Relaxed structures: Li2HfCl6

Sheets with different numbers of (0001) layers were taken from layered Li2HfCl6, stacked as in the bulk. Each sheet stands free in vacuum, and its atoms and in-plane lattice relaxed.

Li2HfCl6 (R-3), relaxed in rVV10 (our DFT code):
{"group": "R-3", "cell": {"a": 6.329, "c": 17.382}, "sites": [["Cl", "18f", 0.0013, 0.6774, 0.0807], ["Hf", "3a", 0, 0, 0], ["Li", "6c", 0, 0, 0.333]]}

Li2HfCl6 (R-3), relaxed in r2SCAN+D3(BJ) (our DFT code):
{"group": "R-3", "cell": {"a": 6.289, "c": 17.519}, "sites": [["Cl", "18f", 0.0013, 0.3224, 0.0793], ["Hf", "3a", 0, 0, 0], ["Li", "6c", 0, 0, 0.333]]}

Li2HfCl6 (R-3), relaxed in r2SCAN+D3(BJ)-ATM (our DFT code):
{"group": "R-3", "cell": {"a": 6.3, "c": 17.643}, "sites": [["Cl", "18f", 0.0011, 0.6792, 0.0787], ["Hf", "3a", 0, 0, 0], ["Li", "6c", 0, 0, 0.3331]]}

A sheet of Li2HfCl6 (R-3), 1 layer, relaxed in HSE06+D3 (VASP):
9
Lattice="6.3239 0 0 -3.162 5.4767 0 0 0 15.8054" pbc="T T F"
Cl 4.31 0 6.516
Cl 1.007 1.744 6.516
Cl -2.155 3.732 6.516
Hf 0 0 7.903
Li 3.162 1.826 7.903
Li 0 3.651 7.903
Cl 2.014 0 9.29
Cl -1.007 1.744 9.29
Cl 2.155 3.732 9.29

A sheet of Li2HfCl6 (R-3), 1 layer, relaxed in rVV10 (our DFT code):
9
Lattice="6.3347 0 0 -3.1674 5.486 0 0 0 15.8054" pbc="T T F"
Cl 4.29 0 6.497
Cl 1.022 1.771 6.497
Cl -2.145 3.715 6.497
Hf 0 0 7.903
Li 3.167 1.829 7.903
Li 0 3.657 7.903
Cl 2.045 0 9.308
Cl -1.022 1.771 9.308
Cl 2.145 3.715 9.308

A sheet of Li2HfCl6 (R-3), 1 layer, relaxed in r2SCAN+D3(BJ) (our DFT code):
9
Lattice="6.3018 0 0 -3.1509 5.4575 0 0 0 15.8054" pbc="T T F"
Cl 4.279 0 6.511
Cl 1.012 1.752 6.511
Cl -2.139 3.705 6.511
Hf 0 0 7.903
Li 3.151 1.819 7.903
Li 0 3.638 7.903
Cl 2.023 0 9.295
Cl -1.012 1.752 9.295
Cl 2.139 3.705 9.295

A sheet of Li2HfCl6 (R-3), 1 layer, relaxed in r2SCAN+D3(BJ)-ATM (our DFT code):
9
Lattice="6.3046 0 0 -3.1523 5.4599 0 0 0 15.8054" pbc="T T F"
Cl 4.281 0 6.512
Cl 1.012 1.753 6.512
Cl -2.14 3.707 6.512
Hf 0 0 7.903
Li 3.152 1.82 7.903
Li 0 3.64 7.903
Cl 2.024 0 9.294
Cl -1.012 1.753 9.294
Cl 2.14 3.707 9.294

A sheet of Li2HfCl6 (R-3), 2 layers, relaxed in HSE06+D3 (VASP):
18
Lattice="6.3219 0 0 -3.161 5.4749 0 0 0 21.5993" pbc="T T F"
Cl 4.304 0.002 6.42
Cl 1.011 1.746 6.42
Cl 4.168 3.726 6.42
Hf 0 0 7.793
Li 3.161 1.825 7.844
Li 0 3.65 7.834
Cl -1.002 1.745 9.189
Cl 2.151 3.735 9.189
Cl -1.149 5.471 9.189
Cl 4.163 0.08 12.41
Cl 1.149 1.829 12.41
Cl 4.171 3.565 12.41
Li 0 0 13.756
Hf 3.161 1.825 13.806
Li 0 3.65 13.765
Cl 2.15 0.079 15.179
Cl 5.179 1.823 15.179
Cl 2.154 3.574 15.179

A sheet of Li2HfCl6 (R-3), 2 layers, relaxed in rVV10 (our DFT code):
18
Lattice="6.3306 0 0 -3.1653 5.4825 0 0 0 21.5993" pbc="T T F"
Cl 4.287 0.002 6.482
Cl 1.024 1.769 6.482
Cl 4.185 3.711 6.482
Hf 0 0 7.89
Li 3.165 1.827 7.885
Li 0 3.655 7.879
Cl -1.019 1.774 9.291
Cl 2.138 3.713 9.291
Cl -1.119 5.478 9.291
Cl 4.184 0.053 12.308
Cl 1.119 1.832 12.308
Cl 4.192 3.597 12.308
Li 0 0 13.715
Hf 3.165 1.827 13.71
Li 0 3.655 13.721
Cl 2.142 0.058 15.118
Cl 5.209 1.825 15.118
Cl 2.145 3.599 15.118

A sheet of Li2HfCl6 (R-3), 2 layers, relaxed in r2SCAN+D3(BJ) (our DFT code):
18
Lattice="6.2958 0 0 -3.1479 5.4523 0 0 0 21.5993" pbc="T T F"
Cl 4.272 0.002 6.481
Cl 1.014 1.751 6.481
Cl 4.158 3.699 6.481
Hf 0 0 7.87
Li 3.148 1.817 7.881
Li 0 3.635 7.875
Cl -1.007 1.754 9.261
Cl 2.133 3.703 9.261
Cl -1.125 5.448 9.261
Cl 4.155 0.063 12.338
Cl 1.125 1.822 12.338
Cl 4.163 3.567 12.338
Li 0 0 13.718
Hf 3.148 1.817 13.73
Li 0 3.635 13.724
Cl 2.134 0.066 15.119
Cl 5.171 1.815 15.119
Cl 2.138 3.571 15.119

A sheet of Li2HfCl6 (R-3), 2 layers, relaxed in r2SCAN+D3(BJ)-ATM (our DFT code):
18
Lattice="6.3019 0 0 -3.151 5.4576 0 0 0 21.5993" pbc="T T F"
Cl 4.278 0.002 6.462
Cl 1.014 1.752 6.462
Cl 4.161 3.704 6.462
Hf 0 0 7.852
Li 3.151 1.819 7.859
Li 0 3.638 7.854
Cl -1.008 1.755 9.242
Cl 2.135 3.707 9.242
Cl -1.127 5.453 9.242
Cl 4.159 0.064 12.357
Cl 1.127 1.823 12.357
Cl 4.167 3.57 12.357
Li 0 0 13.74
Hf 3.151 1.819 13.747
Li 0 3.638 13.745
Cl 2.137 0.067 15.137
Cl 5.175 1.817 15.137
Cl 2.141 3.573 15.137

A sheet of Li2HfCl6 (R-3), 3 layers, relaxed in HSE06+D3 (VASP):
27
Lattice="6.3208 0 0 -3.1604 5.474 0 0 0 27.3932" pbc="T T F"
Cl 4.302 0.002 6.341
Cl 1.011 1.747 6.341
Cl 4.168 3.725 6.341
Hf 0 0 7.709
Li 3.16 1.825 7.77
Li 0 3.649 7.764
Cl -1.002 1.744 9.109
Cl 2.151 3.734 9.109
Cl -1.149 5.47 9.109
Cl 4.164 0.076 12.316
Cl 1.144 1.83 12.316
Cl 4.173 3.568 12.316
Li 0 0 13.697
Hf 3.16 1.825 13.697
Li 0 3.649 13.696
Cl 2.148 0.081 15.077
Cl 5.177 1.819 15.077
Cl 2.157 3.574 15.077
Cl 1.002 1.905 18.285
Cl -2.011 3.653 18.285
Cl 1.009 5.389 18.285
Li 0 0 19.629
Li 3.16 1.825 19.623
Hf 0 3.649 19.684
Cl -1.011 1.902 21.053
Cl 2.019 3.647 21.053
Cl -1.008 5.399 21.053

A sheet of Li2HfCl6 (R-3), 3 layers, relaxed in rVV10 (our DFT code):
27
Lattice="6.3291 0 0 -3.1645 5.4811 0 0 0 27.3932" pbc="T T F"
Cl 4.285 0.002 6.469
Cl 1.024 1.769 6.469
Cl 4.185 3.71 6.469
Hf 0 0 7.878
Li 3.165 1.827 7.872
Li 0 3.654 7.866
Cl -1.019 1.774 9.279
Cl 2.138 3.712 9.279
Cl -1.119 5.476 9.279
Cl 4.182 0.052 12.293
Cl 1.119 1.834 12.293
Cl 4.193 3.595 12.293
Li 0 0 13.69
Hf 3.165 1.827 13.697
Li 0 3.654 13.703
Cl 2.136 0.059 15.1
Cl 5.21 1.82 15.1
Cl 2.147 3.602 15.1
Cl 1.019 1.88 18.114
Cl -2.046 3.659 18.114
Cl 1.027 5.423 18.114
Li 0 0 19.527
Li 3.165 1.827 19.521
Hf 0 3.654 19.516
Cl -1.024 1.885 20.924
Cl 2.044 3.652 20.924
Cl -1.02 5.425 20.924

A sheet of Li2HfCl6 (R-3), 3 layers, relaxed in r2SCAN+D3(BJ) (our DFT code):
27
Lattice="6.2942 0 0 -3.1471 5.451 0 0 0 27.3932" pbc="T T F"
Cl 4.271 0.002 6.466
Cl 1.014 1.751 6.466
Cl 4.157 3.698 6.466
Hf 0 0 7.855
Li 3.147 1.817 7.868
Li 0 3.634 7.862
Cl -1.007 1.754 9.247
Cl 2.132 3.702 9.247
Cl -1.125 5.446 9.247
Cl 4.153 0.061 12.309
Cl 1.123 1.824 12.309
Cl 4.165 3.566 12.309
Li 0 0 13.691
Hf 3.147 1.817 13.697
Li 0 3.634 13.703
Cl 2.129 0.068 15.084
Cl 5.171 1.81 15.084
Cl 2.141 3.573 15.084
Cl 1.007 1.88 18.147
Cl -2.022 3.639 18.147
Cl 1.015 5.383 18.147
Li 0 0 19.531
Li 3.147 1.817 19.525
Hf 0 3.634 19.538
Cl -1.013 1.883 20.927
Cl 2.023 3.632 20.927
Cl -1.01 5.387 20.927

A sheet of Li2HfCl6 (R-3), 3 layers, relaxed in r2SCAN+D3(BJ)-ATM (our DFT code):
27
Lattice="6.2992 0 0 -3.1496 5.4553 0 0 0 27.3932" pbc="T T F"
Cl 4.276 0.002 6.405
Cl 1.013 1.752 6.405
Cl 4.16 3.702 6.405
Hf 0 0 7.797
Li 3.15 1.818 7.798
Li 0 3.637 7.794
Cl -1.009 1.755 9.186
Cl 2.134 3.704 9.186
Cl -1.125 5.451 9.186
Cl 4.157 0.062 12.307
Cl 1.125 1.824 12.307
Cl 4.167 3.568 12.307
Li 0 0 13.691
Hf 3.15 1.818 13.697
Li 0 3.637 13.703
Cl 2.132 0.068 15.087
Cl 5.174 1.812 15.087
Cl 2.143 3.575 15.087
Cl 1.009 1.882 18.207
Cl -2.024 3.641 18.207
Cl 1.015 5.388 18.207
Li 0 0 19.599
Li 3.15 1.818 19.596
Hf 0 3.637 19.597
Cl -1.013 1.885 20.989
Cl 2.024 3.635 20.989
Cl -1.01 5.39 20.989
